Relaxed crystal structures

Sr(OH)2 (Cmc21), relaxed in r2SCAN+rVV10:
{"group": "Cmc2_1", "cell": {"a": 3.496, "b": 9.002, "c": 7.194}, "sites": [["Sr", "4a", 0, 0.075, 0], ["O", "4a", 0, 0.4889, 0.2441], ["O", "4a", 0, 0.7825, 1.0063], ["H", "4a", 0, 0.3956, 0.1763], ["H", "4a", 0, 0.7977, 0.8735]]}

Sr(OH)2 (Cm), relaxed in r2SCAN+rVV10:
{"group": "Cm", "cell": {"a": 6.59, "b": 3.85, "c": 5.841, "beta": 118.42}, "sites": [["Sr", "2a", 0, 0, 0], ["O", "2a", 0.2295, 0, 0.7623], ["O", "2a", 0.7603, 0, 0.2335], ["H", "2a", 0.2177, 0, 0.5916], ["H", "2a", 0.8733, 0, 0.4155]]}

Sr(OH)2·H2O (Imm2), relaxed in r2SCAN+rVV10:
{"group": "Imm2", "cell": {"a": 3.689, "b": 7.833, "c": 4.977}, "sites": [["Sr", "2a", 0, 0, 0], ["O", "4d", 0, 0.3068, 0.2973], ["O", "2b", 0, 0.5, 0.8744], ["H", "4d", 0, 0.2284, 0.4465], ["H", "4d", 0, 0.4023, -0.0004]]}

Sr(OH)2·H2O (Cm), relaxed in r2SCAN+rVV10:
{"group": "Cm", "cell": {"a": 5.53, "b": 8.05, "c": 3.697, "beta": 122.02}, "sites": [["Sr", "2a", 0, 0, 0], ["O", "2a", 0.3917, 0, 0.8052], ["O", "4b", 0.2881, 0.3064, 0.3432], ["H", "4b", 0.0176, 0.4036, 0.9663], ["H", "4b", 0.4561, 0.2445, 0.4034]]}
